Relaxed point defects in B2PAs (R3m)

Each is one defect in a periodic cell, named by the atoms that it adds and removes. Nearby atoms may have rearranged, and its site needn't be the most stable one. Unless it was free, the lattice is the bulk crystal's, which may come from another functional.

One interstitial H atom (As27B54HP27, atomic moments summing to 0.6 μB), loosely relaxed in r2SCAN+rVV10:
109
Lattice="-4.9201 -8.5218 0 4.9201 -8.5218 0 1.64 -4.7344 16.2202" pbc="T T T"
B 4.646 -8.366 0.119
H 3.665 -7.746 0.671
P -1.619 -14.218 1.932
P 1.654 -14.205 1.948
P 0.007 -11.365 1.944
P 3.291 -11.371 1.947
P 1.66 -8.531 1.937
P 0.015 -5.688 1.943
P 0.04 -17.068 2.019
P -3.267 -11.371 1.954
P -1.628 -8.528 1.952
B 0.027 -15.163 2.611
B -1.626 -12.322 2.591
B 1.648 -12.315 2.592
B -3.248 -9.496 2.617
B 0.016 -9.476 2.592
B 3.297 -9.486 2.611
B -1.627 -6.635 2.593
B 1.655 -6.638 2.583
B 0.01 -3.799 2.594
P 1.654 -6.636 4.546
P 0.013 -15.151 4.564
P -1.629 -12.318 4.554
P 1.649 -12.316 4.553
P -3.263 -9.481 4.569
P 0.011 -9.477 4.554
P 3.286 -9.481 4.564
P -1.629 -6.634 4.553
P 0.009 -3.796 4.554
B 1.653 -16.107 5.197
B 0.01 -13.263 5.198
B 3.288 -13.266 5.193
B -1.627 -10.428 5.201
B 1.647 -10.428 5.198
B 4.93 -10.429 5.198
B 0.012 -7.585 5.189
B 3.29 -7.585 5.193
B 1.65 -4.746 5.191
P 1.65 -16.105 7.158
P 0.009 -13.264 7.16
P 3.289 -13.265 7.157
P -1.628 -10.426 7.161
P 1.648 -10.425 7.159
P 4.93 -10.425 7.159
P 0.01 -7.583 7.153
P 3.29 -7.583 7.156
P 1.649 -4.744 7.156
B 0.007 -17.055 7.784
B -1.633 -14.215 7.783
B 1.648 -14.214 7.786
B -3.272 -11.375 7.784
B 0.009 -11.375 7.787
B 3.287 -11.375 7.783
B -1.631 -8.533 7.781
B 1.648 -8.534 7.78
B 0.007 -5.693 7.782
As 0.003 -17.046 9.883
As -1.639 -14.204 9.882
As 1.644 -14.206 9.885
As -3.275 -11.365 9.883
As 0.007 -11.365 9.881
As 3.285 -11.368 9.882
As -1.633 -8.525 9.878
As 1.644 -8.526 9.878
As 0.005 -5.684 9.882
B 1.646 -16.098 10.597
B 0.003 -13.254 10.598
B 3.285 -13.257 10.599
B -1.632 -10.415 10.594
B 1.647 -10.416 10.597
B 4.924 -10.415 10.597
B 0.006 -7.577 10.594
B 3.281 -7.573 10.597
B 1.643 -4.732 10.601
As 1.64 -16.093 12.672
As 0 -13.252 12.673
As 3.278 -13.256 12.674
As -1.631 -10.41 12.666
As 1.646 -10.414 12.673
As 4.921 -10.408 12.671
As 0.002 -7.578 12.667
As 3.278 -7.569 12.673
As 1.639 -4.729 12.675
B 1.65 -19.874 13.377
B -0.003 -17.034 13.389
B 3.28 -17.042 13.39
B -1.638 -14.198 13.396
B 1.635 -14.204 13.393
B 4.921 -14.211 13.38
B 0.005 -11.361 13.391
B 3.285 -11.364 13.389
B 1.642 -8.524 13.392
As 1.645 -19.809 15.434
As 4.877 -14.242 15.443
As -0.024 -16.998 15.458
As 3.275 -17.041 15.462
As -1.665 -14.183 15.46
As 1.607 -14.202 15.461
As 0.005 -11.36 15.464
As 3.294 -11.37 15.458
As 1.638 -8.531 15.464
B -0.009 -18.888 16.181
B 1.633 -16.089 16.196
B 3.251 -13.274 16.183
B -0.031 -13.249 16.204
B -1.627 -10.406 16.2
B 1.654 -10.423 16.195
B -0.001 -7.593 16.199
B 3.246 -7.544 16.208

One interstitial H atom (As57B114HP57, charge +1), relaxed in r2SCAN+rVV10:
229
Lattice="11.4802 8.5218 0 -1.64 14.2031 0 1.64 6.6281 16.2202" pbc="T T T"
B 8.151 8.566 0.014
B 11.476 8.568 0.034
B 1.688 14.249 0.015
P 1.642 2.847 1.956
P 0.001 5.688 1.954
P 3.28 5.689 1.955
P 6.556 5.689 1.957
P 1.64 8.527 1.955
P 4.917 8.53 1.957
P 8.189 8.536 1.971
P 0.008 11.366 1.957
P 3.286 11.371 1.956
P 6.562 11.374 1.956
P 9.842 11.37 1.956
P 1.654 14.216 1.972
P 4.926 14.213 1.957
P 8.204 14.212 1.955
P 6.562 17.05 1.955
P 3.283 17.054 1.956
P 9.842 17.051 1.955
P 8.195 19.888 1.956
P 9.841 22.725 1.981
B 1.64 4.741 2.602
B 4.917 4.742 2.604
B 0 7.581 2.602
B 3.278 7.582 2.603
B 6.553 7.581 2.607
B 1.646 10.421 2.602
B 4.923 10.423 2.603
B 8.199 10.428 2.606
B 11.481 10.425 2.603
B 0.009 13.259 2.602
B 3.289 13.263 2.607
B 6.564 13.266 2.603
B 9.842 13.264 2.602
B 1.642 16.109 2.607
B 4.921 16.106 2.603
B 8.2 16.105 2.602
B 6.554 18.943 2.602
B 9.84 18.944 2.598
B 8.191 21.781 2.602
P 1.641 4.742 4.561
P 0.001 7.582 4.561
P 3.28 7.582 4.562
P 6.558 7.582 4.565
P 1.642 10.422 4.56
P 4.922 10.423 4.561
P 8.201 10.425 4.564
P 11.482 10.423 4.563
P 0.004 13.263 4.564
P 3.284 13.263 4.564
P 6.563 13.265 4.562
P 9.842 13.264 4.561
P 1.643 16.106 4.564
P 4.922 16.104 4.561
P 8.202 16.103 4.561
P 3.28 18.945 4.562
P 6.56 18.943 4.56
P 9.841 18.945 4.56
P 8.197 21.784 4.563
B 1.639 6.635 5.2
B 4.917 6.634 5.201
B 0 9.475 5.198
B 3.28 9.475 5.199
B 6.559 9.476 5.2
B 9.839 9.476 5.199
B 1.642 12.314 5.2
B 4.922 12.316 5.2
B 8.201 12.318 5.2
B 11.48 12.317 5.199
B 0.001 15.157 5.2
B 3.281 15.157 5.201
B 6.56 15.157 5.2
B 9.84 15.157 5.2
B 1.639 17.998 5.2
B 4.918 17.997 5.199
B 8.199 17.997 5.197
B 6.557 20.836 5.199
B 9.839 20.838 5.197
P 1.64 6.634 7.162
P 4.92 6.635 7.163
P -0.001 9.476 7.161
P 3.28 9.475 7.162
P 6.56 9.475 7.162
P 1.64 12.316 7.163
P 4.92 12.315 7.162
P 8.2 12.316 7.162
P 11.48 12.316 7.162
P 0 15.156 7.163
P 3.281 15.156 7.163
P 6.56 15.155 7.162
P 9.84 15.156 7.163
P 1.64 17.997 7.162
P 4.92 17.996 7.161
P 8.2 17.997 7.16
P 6.559 20.837 7.162
P 9.839 20.838 7.161
P 8.2 23.678 7.162
B 3.278 5.687 7.788
B 1.638 8.527 7.787
B 4.919 8.529 7.786
B -0.002 11.369 7.787
B 3.279 11.368 7.788
B 6.56 11.369 7.787
B 9.839 11.369 7.787
B 1.639 14.209 7.788
B 4.919 14.208 7.788
B 8.199 14.209 7.789
B 11.479 14.21 7.788
B 3.279 17.049 7.787
B 6.559 17.049 7.787
B -0.001 17.05 7.788
B 9.839 17.051 7.786
B 4.919 19.889 7.787
B 8.199 19.89 7.786
B 6.559 22.731 7.786
B 9.839 22.731 7.787
As 1.638 8.528 9.887
As 4.92 8.53 9.882
As 3.278 11.369 9.885
As 6.56 11.367 9.884
As 9.839 11.367 9.884
As 1.639 14.208 9.886
As 4.918 14.208 9.885
As 8.197 14.208 9.885
As 11.478 14.208 9.885
As 3.282 17.047 9.884
As 6.561 17.049 9.884
As 0.001 17.05 9.886
As 9.839 17.051 9.882
As 1.641 19.891 9.885
As 4.921 19.889 9.884
As 8.201 19.891 9.884
As 11.479 19.891 9.885
As 6.56 22.73 9.883
As 9.84 22.731 9.885
B 1.641 6.631 10.605
B 3.281 9.475 10.601
B 6.562 9.475 10.602
B 1.64 12.316 10.604
B 4.921 12.314 10.604
B 8.201 12.315 10.602
B 11.48 12.316 10.602
B 0.001 15.157 10.603
B 3.28 15.154 10.604
B 6.559 15.156 10.603
B 9.838 15.158 10.597
B 1.644 17.997 10.6
B 4.922 17.996 10.602
B 8.201 17.998 10.602
B 11.48 17.997 10.601
B 3.283 20.84 10.597
B 6.562 20.838 10.601
B 9.841 20.838 10.604
B 8.2 23.677 10.603
As 1.641 6.634 12.685
As 3.285 9.478 12.675
As 6.563 9.479 12.678
As 1.641 12.317 12.679
As 4.919 12.317 12.679
As 8.198 12.315 12.677
As 3.279 15.154 12.678
As 6.557 15.157 12.678
As 9.828 15.165 12.669
As 1.647 17.991 12.675
As 4.925 17.996 12.677
As 8.201 18.003 12.677
As 11.478 17.999 12.675
As 3.295 20.844 12.668
As 6.566 20.842 12.675
As 9.843 20.84 12.679
As 8.201 23.677 12.678
As 11.481 23.68 12.678
As 9.838 26.514 12.676
B 1.641 8.529 13.384
B 4.924 8.531 13.396
B 3.279 11.37 13.399
B 6.558 11.37 13.4
B 1.638 14.211 13.401
B 4.917 14.209 13.4
B 8.196 14.21 13.395
B 11.466 14.213 13.382
B 3.286 17.047 13.397
B 6.563 17.051 13.399
B 9.838 17.054 13.398
B 1.655 19.893 13.38
B 4.927 19.892 13.394
B 8.202 19.895 13.4
B 11.482 19.891 13.399
B 6.56 22.733 13.399
B 9.841 22.733 13.4
B 8.196 25.57 13.398
B 11.481 25.577 13.396
As 1.643 8.534 15.444
As 11.339 14.188 15.445
As 1.783 19.864 15.442
As 3.276 11.367 15.472
As 6.556 11.371 15.472
As 1.639 14.21 15.473
As 4.916 14.205 15.472
As 8.181 14.206 15.468
As 3.299 17.035 15.47
As 6.564 17.052 15.471
As 9.831 17.068 15.47
As 4.937 19.889 15.467
As 8.2 19.898 15.473
As 11.483 19.886 15.471
As 3.293 22.749 15.469
As 6.562 22.735 15.472
As 9.845 22.732 15.471
As 8.185 25.56 15.47
As 11.48 25.58 15.467
H 11.493 28.268 15.743
B 3.283 9.467 16.209
B 1.638 12.315 16.209
B 4.918 12.312 16.209
B 8.196 12.317 16.211
B 3.281 15.148 16.21
B 6.551 15.16 16.211
B 1.663 17.984 16.208
B 4.927 17.998 16.21
B 8.198 18.008 16.21
B 11.483 17.987 16.21
B 6.567 20.848 16.211
B 9.845 20.836 16.21
B 4.93 23.687 16.211
B 8.204 23.671 16.21
B 11.483 23.684 16.21
B 9.821 26.511 16.208

One interstitial H atom (As57B114HP57, charge -1), relaxed in r2SCAN+rVV10:
229
Lattice="11.4802 8.5218 0 -1.64 14.2031 0 1.64 6.6281 16.2202" pbc="T T T"
H 8.2 12.309 1.203
P 1.634 2.838 1.95
P 6.561 5.679 1.949
P 1.645 8.528 1.949
P 4.924 8.531 1.949
P 0 11.364 1.949
P 6.609 11.391 1.929
P 9.795 11.39 1.93
P 8.201 14.146 1.928
P 1.637 14.205 1.949
P 3.282 17.048 1.949
P 8.204 19.879 1.949
P 9.838 22.731 1.949
P 0.01 5.687 1.953
P 3.283 5.682 1.95
P 8.201 8.511 1.952
P 3.289 11.363 1.95
P 4.912 14.211 1.952
P 6.568 17.038 1.95
P 9.84 17.039 1.95
B 1.644 4.735 2.592
B 4.921 4.736 2.593
B 0.006 7.581 2.592
B 3.285 7.577 2.591
B 6.557 7.571 2.591
B 1.645 10.421 2.592
B 4.933 10.426 2.588
B 8.201 10.392 2.607
B 11.469 10.423 2.589
B -0.007 13.258 2.592
B 3.274 13.26 2.592
B 6.539 13.268 2.606
B 9.861 13.268 2.606
B 1.637 16.101 2.591
B 4.918 16.104 2.593
B 8.203 16.08 2.589
B 6.56 18.933 2.592
B 9.844 18.933 2.592
B 8.203 21.771 2.592
P 4.924 10.419 4.545
P 11.478 10.418 4.545
P 8.201 16.093 4.546
P 1.641 4.735 4.552
P 0.001 7.577 4.552
P 3.282 7.578 4.551
P 6.561 7.575 4.551
P 1.644 10.418 4.552
P 8.202 10.41 4.557
P -0.001 13.258 4.552
P 3.28 13.258 4.552
P 6.555 13.26 4.556
P 9.846 13.26 4.556
P 1.638 16.098 4.551
P 4.921 16.098 4.552
P 3.281 18.938 4.552
P 6.563 18.935 4.552
P 9.841 18.935 4.552
P 8.202 21.777 4.552
B 1.641 6.63 5.192
B 4.919 6.629 5.192
B 0.002 9.471 5.193
B 3.284 9.472 5.192
B 6.558 9.469 5.194
B 9.841 9.468 5.194
B 1.638 12.311 5.192
B 4.918 12.309 5.194
B 8.199 12.31 5.188
B 11.48 12.309 5.194
B -0.006 15.153 5.192
B 3.277 15.152 5.192
B 6.56 15.151 5.195
B 9.84 15.151 5.195
B 1.638 17.992 5.192
B 4.919 17.991 5.193
B 8.2 17.985 5.193
B 6.56 20.829 5.192
B 9.84 20.83 5.192
P 1.64 6.629 7.155
P 4.92 6.629 7.155
P 0 9.469 7.156
P 3.28 9.469 7.155
P 6.559 9.469 7.154
P 1.639 12.31 7.156
P 4.918 12.309 7.155
P 8.199 12.31 7.152
P 11.48 12.309 7.154
P 3.278 15.15 7.155
P -0.001 15.15 7.155
P 6.559 15.151 7.155
P 9.84 15.152 7.156
P 1.639 17.99 7.155
P 4.92 17.99 7.156
P 8.2 17.989 7.155
P 6.56 20.83 7.156
P 9.839 20.831 7.156
P 8.2 23.671 7.155
B 3.279 5.681 7.784
B 1.64 8.523 7.786
B 4.919 8.522 7.785
B -0.002 11.363 7.786
B 3.278 11.363 7.785
B 6.558 11.363 7.783
B 9.839 11.363 7.783
B 1.637 14.204 7.785
B 4.918 14.203 7.785
B 8.199 14.203 7.784
B 11.479 14.203 7.784
B -0.002 17.044 7.786
B 3.278 17.043 7.784
B 6.559 17.043 7.786
B 9.84 17.044 7.787
B 4.918 19.884 7.784
B 8.199 19.882 7.785
B 6.558 22.725 7.784
B 9.838 22.725 7.785
As 1.638 8.522 9.884
As 4.919 8.522 9.883
As 3.278 11.363 9.883
As 6.56 11.362 9.882
As 9.839 11.363 9.881
As 1.639 14.202 9.884
As 4.918 14.203 9.883
As 8.198 14.203 9.883
As 11.478 14.202 9.882
As 0 17.044 9.883
As 3.279 17.043 9.883
As 6.56 17.044 9.884
As 9.839 17.043 9.886
As 1.638 19.885 9.883
As 4.918 19.884 9.882
As 8.199 19.885 9.884
As 11.478 19.884 9.885
As 6.559 22.724 9.882
As 9.839 22.725 9.884
B 1.639 6.627 10.603
B 3.281 9.469 10.603
B 6.561 9.469 10.603
B 1.641 12.309 10.604
B 4.92 12.309 10.603
B 8.2 12.31 10.603
B 11.481 12.309 10.604
B 3.28 15.15 10.605
B 6.56 15.149 10.603
B 9.84 15.148 10.605
B 0.001 15.15 10.603
B 1.641 17.991 10.603
B 4.92 17.991 10.603
B 8.201 17.991 10.606
B 11.48 17.99 10.607
B 3.28 20.832 10.604
B 6.559 20.832 10.604
B 9.84 20.832 10.605
B 8.199 23.673 10.603
As 1.641 6.628 12.679
As 3.28 9.469 12.679
As 6.56 9.47 12.68
As 1.639 12.31 12.68
As 4.92 12.309 12.68
As 8.2 12.31 12.68
As 3.28 15.151 12.682
As 6.559 15.151 12.679
As 9.839 15.151 12.68
As 1.642 17.991 12.679
As 4.921 17.991 12.679
As 8.201 17.992 12.682
As 11.481 17.991 12.683
As 3.28 20.832 12.68
As 6.559 20.833 12.68
As 9.84 20.831 12.682
As 8.201 23.673 12.679
As 11.481 23.673 12.678
As 9.84 26.513 12.681
B 1.643 8.519 13.398
B 4.92 8.523 13.399
B 3.279 11.363 13.4
B 6.56 11.363 13.399
B 1.639 14.204 13.401
B 4.92 14.203 13.4
B 8.198 14.203 13.4
B 11.479 14.203 13.4
B 3.28 17.045 13.4
B 6.557 17.043 13.398
B 9.84 17.042 13.403
B 1.639 19.884 13.399
B 4.918 19.885 13.399
B 8.196 19.887 13.402
B 11.482 19.886 13.402
B 6.56 22.727 13.4
B 9.84 22.73 13.398
B 8.199 25.566 13.4
B 11.481 25.566 13.398
As 1.642 8.519 15.469
As 3.28 11.362 15.474
As 6.56 11.363 15.472
As 1.643 14.206 15.474
As 4.922 14.201 15.474
As 8.197 14.202 15.474
As 11.48 14.201 15.474
As 3.283 17.048 15.473
As 6.559 17.045 15.468
As 9.841 17.042 15.475
As 1.637 19.883 15.472
As 4.917 19.889 15.473
As 8.196 19.887 15.474
As 11.483 19.887 15.473
As 3.281 22.728 15.472
As 6.562 22.729 15.474
As 9.843 22.728 15.469
As 8.199 25.566 15.473
As 11.483 25.565 15.472
B 1.64 6.626 16.203
B 3.281 9.467 16.203
B 1.646 12.313 16.206
B 4.921 12.308 16.204
B 8.199 12.309 16.203
B 9.84 15.145 16.205
B 3.284 15.154 16.203
B 6.56 15.151 16.203
B 1.641 17.992 16.203
B 4.922 17.994 16.203
B 8.206 17.994 16.203
B 11.478 17.994 16.204
B 3.278 20.833 16.202
B 6.556 20.837 16.205
B 9.841 20.827 16.203
B 4.924 23.674 16.203
B 8.204 23.674 16.203
B 11.484 23.674 16.203
B 9.843 26.51 16.202
